Relaxed structures from a DFT study of the aqueous cleavage of the Ga-O bond of Ga(OH)2(H2O)-OSn(OH)3 (a cluster model of an oxide of In, Ga, Zn or Sn, such as IGZO or ITO) by HF2⁻; 3 further explicit waters

They can include metastable forms and fragments. Learned potentials proposed many of the starting structures.

The reactants' complex (2 F, 1 Ga, 14 H, 10 O and 1 Sn atoms, charge -1, singlet), relaxed in B3LYP-D4 in a continuum of water:
28
pbc="F F F"
O 1.137 -2.418 2.208
Sn 1.131 -0.96 0.801
O 1.881 -2.017 -0.776
O 2.816 -0.054 1.451
O 0.902 0.659 -0.573
Ga -0.34 2.091 -0.511
O -2.051 1.195 -0.574
O -0.344 3.139 -1.999
O -0.019 0.306 2.205
F -1.739 -0.795 -2.039
F -2.438 -0.125 1.57
O -0.012 2.737 1.183
O 0.771 -0.691 -2.9
O -0.88 -1.649 0.204
H 0.446 -3.075 2.028
H 1.818 -2.971 -0.608
H 3.155 -0.503 2.241
H -1.993 0.415 -1.244
H 0.469 3.66 -2.077
H 0.068 1.285 1.998
H -2.275 0.747 0.31
H -0.689 3.351 1.506
H 1.184 -1.377 -2.325
H -1.011 0.14 2.105
H 0.947 0.297 -1.502
H -0.197 -0.774 -2.713
H -1.154 -1.399 -0.738
H -1.583 -1.211 0.77

The products' complex (2 F, 1 Ga, 14 H, 10 O and 1 Sn atoms, charge -1, singlet), relaxed in B3LYP-D4 in a continuum of water:
28
pbc="F F F"
O 1.703 -1.013 3.147
Sn 1.31 0.204 1.546
O 0.67 -1.68 0.563
O 3.106 -0.04 0.612
O 0.795 1.21 -0.308
Ga -2.165 -0.13 -1.447
O -1.676 1.616 -0.942
O -2.692 -0.347 0.567
O -0.692 0.429 1.991
F -3.909 -0.396 -1.956
F -1.485 0.099 -3.241
O -1.141 -1.693 -1.211
O 1.162 0.128 -2.733
O 1.857 1.982 2.393
H 2.176 -0.508 3.826
H 1.425 -2.137 0.158
H 3.693 -0.566 1.177
H -1.566 2.158 -1.737
H -2.889 -1.269 0.797
H -0.843 0.203 2.922
H -1.901 -0.075 1.154
H -0.711 -1.934 -2.045
H 1.061 0.768 -1.164
H -0.072 -1.651 -0.163
H -0.189 1.435 -0.454
H 1.63 0.722 -3.338
H 0.219 0.141 -3.03
H 1.122 2.343 2.912

An intermediate (2 F, 1 Ga, 14 H, 10 O and 1 Sn atoms, charge -1, singlet), relaxed in B3LYP-D4 in a continuum of water:
28
pbc="F F F"
O -0.248 1.747 3.092
Sn 0.397 0.8 1.426
O -1.604 -0.035 1.167
O -0.455 2.413 0.205
O 0.99 -0.11 -0.419
Ga 0.206 -1.641 -1.32
O 1.214 -2.783 -2.365
O -1.539 -1.874 -0.676
O 2.162 1.78 1.514
F -0.344 -0.5 -2.77
F -2.879 1.989 0.49
O 0.903 -2.774 0.346
O -0.179 2.116 -2.436
O 0.96 -0.996 2.246
H -1.124 1.429 3.357
H -2.245 0.716 0.89
H -0.275 2.326 -0.778
H -1.481 2.363 0.287
H -1.651 -0.761 0.457
H 2.809 1.381 0.912
H -1.623 -2.715 -0.201
H 1.804 -3.107 0.206
H 1.247 0.565 -1.068
H 1.156 -2.51 -3.293
H 0.444 -1.203 3.041
H -0.243 1.146 -2.627
H 0.652 2.407 -2.842
H 0.948 -2.169 1.157
